Relaxed crystal structures

Sr3MgGeP4 (P-42m), relaxed in r2SCAN:
{"group": "P-42m", "cell": {"a": 6.739, "c": 6.2}, "sites": [["Sr", "1a", 0, 0, 0], ["Sr", "2f", 0.5, 0, 0.5], ["Mg", "1b", 0.5, 0.5, 0.5], ["Ge", "1d", 0.5, 0.5, 0], ["P", "4n", 0.2968, 0.2968, 0.2237]]}

Sr3MgGeP4 (C2), relaxed in r2SCAN:
{"group": "C2", "cell": {"a": 13.266, "b": 10.366, "c": 6.756, "beta": 90.36}, "sites": [["Sr", "4c", 0.1195, 0.115, 0.2787], ["Sr", "4c", 0.1241, 0.8527, 0.7998], ["Sr", "2a", 0, 0.3935, 0], ["Sr", "2b", 0, 0.5871, 0.5], ["Ge", "4c", 0.2987, 0.1075, 0.8385], ["Mg", "4c", 0.2927, 0.8587, 0.3298], ["P", "4c", 0.1206, 0.1493, 0.7824], ["P", "4c", 0.1104, 0.7986, 0.2683], ["P", "4c", 0.337, 0.0721, 0.172], ["P", "4c", 0.3435, 0.9109, 0.6831]]}

Sr3MgGeP4 (P212121), relaxed in r2SCAN:
{"group": "P2_12_12_1", "cell": {"a": 6.988, "b": 15.954, "c": 8.403}, "sites": [["Sr", "4a", 0.7511, -0.0004, 0.1237], ["Sr", "4a", 0.5562, 0.2987, 0.8763], ["Sr", "4a", 0.551, 0.2966, 0.375], ["Ge", "4a", 0.3722, 0.0808, 0.8757], ["Mg", "4a", 0.3739, 0.08, 0.3728], ["P", "4a", 0.4887, 0.1568, 0.1096], ["P", "4a", 0.4838, 0.1591, 0.638], ["P", "4a", 0.4843, 0.9395, 0.8744], ["P", "4a", 0.4652, 0.9276, 0.3722]]}

Sr3MgGeP4 (P212121), relaxed in r2SCAN:
{"group": "P2_12_12_1", "cell": {"a": 7.121, "b": 11.476, "c": 11.162}, "sites": [["Sr", "4a", 0.9112, 0.7438, 0.5136], ["Sr", "4a", 0.0776, 0.078, 0.614], ["Sr", "4a", 0.0645, 0.4138, 0.6073], ["Ge", "4a", 0.0547, 0.1227, 0.2877], ["Mg", "4a", 0.0634, 0.3741, 0.2857], ["P", "4a", 0.3161, 0.2309, 0.2148], ["P", "4a", 0.8959, 0.2365, 0.429], ["P", "4a", 0.1759, 0.9494, 0.3716], ["P", "4a", 0.165, 0.5677, 0.3666]]}

Sr3MgGeP4 (P21/c), relaxed in r2SCAN:
{"group": "P2_1/n", "cell": {"a": 13.289, "b": 10.381, "c": 6.729, "beta": 90.39}, "sites": [["Sr", "4e", 0.1246, 0.1386, 0.5372], ["Sr", "4e", 0.1205, 0.875, 0.0428], ["Sr", "4e", 0.0001, 0.402, 0.247], ["Ge", "4e", 0.2996, 0.1274, 0.0886], ["Mg", "4e", 0.2914, 0.8798, 0.5773], ["P", "4e", 0.1234, 0.1697, 0.0341], ["P", "4e", 0.1083, 0.8177, 0.5199], ["P", "4e", 0.3417, 0.0929, 0.4212], ["P", "4e", 0.3407, 0.9307, 0.9351]]}

Sr3MgGeP4 (Pnna), relaxed in r2SCAN:
{"group": "Pnna", "cell": {"a": 7.007, "b": 12.453, "c": 10.978}, "sites": [["Sr", "4c", 0.25, 0, 0.5979], ["Sr", "8e", 0.4077, 0.353, 0.6025], ["Ge", "4c", 0.25, 0, 0.2719], ["Mg", "4d", 0.3419, 0.25, 0.25], ["P", "8e", 0.4993, 0.0863, 0.162], ["P", "8e", 0.1052, 0.1387, 0.3829]]}

Sr3MgGeP4 (P21/c), relaxed in r2SCAN:
{"group": "P2_1/c", "cell": {"a": 29.409, "b": 8.749, "c": 7.285, "beta": 92.79}, "sites": [["Sr", "4e", 0.003, 0.1233, 0.2615], ["Sr", "4e", 0.119, 0.6248, 0.9435], ["Sr", "4e", 0.2431, 0.1316, 0.6904], ["Sr", "4e", 0.2355, 0.6363, 0.6576], ["Sr", "4e", 0.3762, 0.1367, 0.7349], ["Sr", "4e", 0.375, 0.6383, 0.7074], ["Mg", "4e", 0.4674, 0.1237, 0.0761], ["Mg", "4e", 0.469, 0.6258, 0.0719], ["Ge", "4e", 0.1331, 0.2299, 0.0669], ["Ge", "4e", 0.1071, 0.0025, 0.9013], ["P", "4e", 0.0692, 0.1265, 0.6447], ["P", "4e", 0.0583, 0.6287, 0.5833], ["P", "4e", 0.1765, 0.1474, 0.3355], ["P", "4e", 0.1747, 0.6106, 0.3127], ["P", "4e", 0.3076, 0.4028, 0.5447], ["P", "4e", 0.3076, 0.6096, 0.3521], ["P", "4e", 0.4401, 0.1209, 0.4087], ["P", "4e", 0.4439, 0.6255, 0.4033]]}

Sr3MgGeP4 (Pc), relaxed in r2SCAN:
{"group": "Pc", "cell": {"a": 26.888, "b": 9.141, "c": 7.553, "beta": 88.51}, "sites": [["Sr", "2a", 0.003, 0.8773, 0.261], ["Sr", "2a", 0.1227, 0.3781, 0.9147], ["Sr", "2a", 0.2554, 0.8655, 0.9414], ["Sr", "2a", 0.2564, 0.3764, 0.9458], ["Sr", "2a", 0.9946, 0.3756, 0.2497], ["Sr", "2a", 0.872, 0.8774, 0.5907], ["Sr", "2a", 0.7422, 0.3715, 0.8973], ["Sr", "2a", 0.748, 0.8751, 0.9034], ["Sr", "2a", 0.3673, 0.8753, 0.2583], ["Sr", "2a", 0.3686, 0.3736, 0.2594], ["Sr", "2a", 0.4799, 0.8757, 0.9238], ["Sr", "2a", 0.4799, 0.3742, 0.9242], ["Mg", "2a", 0.5783, 0.8752, 0.5835], ["Mg", "2a", 0.5779, 0.3747, 0.5835], ["Mg", "2a", 0.6472, 0.8762, 0.24], ["Mg", "2a", 0.6468, 0.3741, 0.2415], ["Ge", "2a", 0.1392, 0.9832, 0.039], ["Ge", "2a", 0.1151, 0.7543, 0.8838], ["Ge", "2a", 0.8595, 0.4817, 0.4807], ["Ge", "2a", 0.8842, 0.2541, 0.6323], ["P", "2a", 0.0725, 0.8698, 0.638], ["P", "2a", 0.0603, 0.3746, 0.5705], ["P", "2a", 0.1849, 0.8991, 0.2929], ["P", "2a", 0.1862, 0.3678, 0.2753], ["P", "2a", 0.9262, 0.3694, 0.8787], ["P", "2a", 0.9363, 0.876, 0.9402], ["P", "2a", 0.8136, 0.4014, 0.2269], ["P", "2a", 0.8121, 0.8638, 0.239], ["P", "2a", 0.3229, 0.8747, 0.6028], ["P", "2a", 0.3231, 0.3772, 0.6033], ["P", "2a", 0.4128, 0.8759, 0.5935], ["P", "2a", 0.4127, 0.3752, 0.5965], ["P", "2a", 0.5502, 0.8754, 0.2508], ["P", "2a", 0.5498, 0.3747, 0.2502], ["P", "2a", 0.6756, 0.8762, 0.575], ["P", "2a", 0.6743, 0.3743, 0.573]]}

Sr2MgGeP3 (P21/c), no spin, relaxed in r2SCAN:
{"group": "P2_1/c", "cell": {"a": 21.202, "b": 8.92, "c": 7.328, "beta": 94.66}, "sites": [["Sr", "4e", 0.0047, 0.1246, 0.2602], ["Sr", "4e", 0.1642, 0.6256, 0.9627], ["Sr", "4e", 0.3328, 0.1215, 0.7109], ["Sr", "4e", 0.3251, 0.6259, 0.7049], ["Mg", "4e", 0.4563, 0.1245, 0.4086], ["Mg", "4e", 0.4556, 0.6256, 0.4093], ["Ge", "4e", 0.1813, 0.2312, 0.0816], ["Ge", "4e", 0.1482, 0.0025, 0.9186], ["P", "4e", 0.0946, 0.1225, 0.6546], ["P", "4e", 0.0805, 0.628, 0.5918], ["P", "4e", 0.241, 0.1512, 0.3543], ["P", "4e", 0.2414, 0.6138, 0.3406], ["P", "4e", 0.4207, 0.1246, 0.0642], ["P", "4e", 0.419, 0.6259, 0.0612]]}

Sr3MgGeP4 (Pnma), relaxed in r2SCAN:
{"group": "Pnma", "cell": {"a": 8.746, "b": 4.461, "c": 23.261}, "sites": [["Sr", "4c", 0.1183, 0.25, 0.2503], ["Sr", "4c", 0.1319, 0.25, 0.4315], ["Sr", "4c", 0.2546, 0.25, 0.6051], ["Mg", "4c", 0.1393, 0.25, 0.8361], ["Ge", "4c", 0.0492, 0.25, 0.0218], ["P", "4c", 0.1237, 0.25, 0.7265], ["P", "4c", 0.3109, 0.25, 0.0184], ["P", "4c", 0.4374, 0.25, 0.8404], ["P", "4c", 0.4734, 0.25, 0.3782]]}
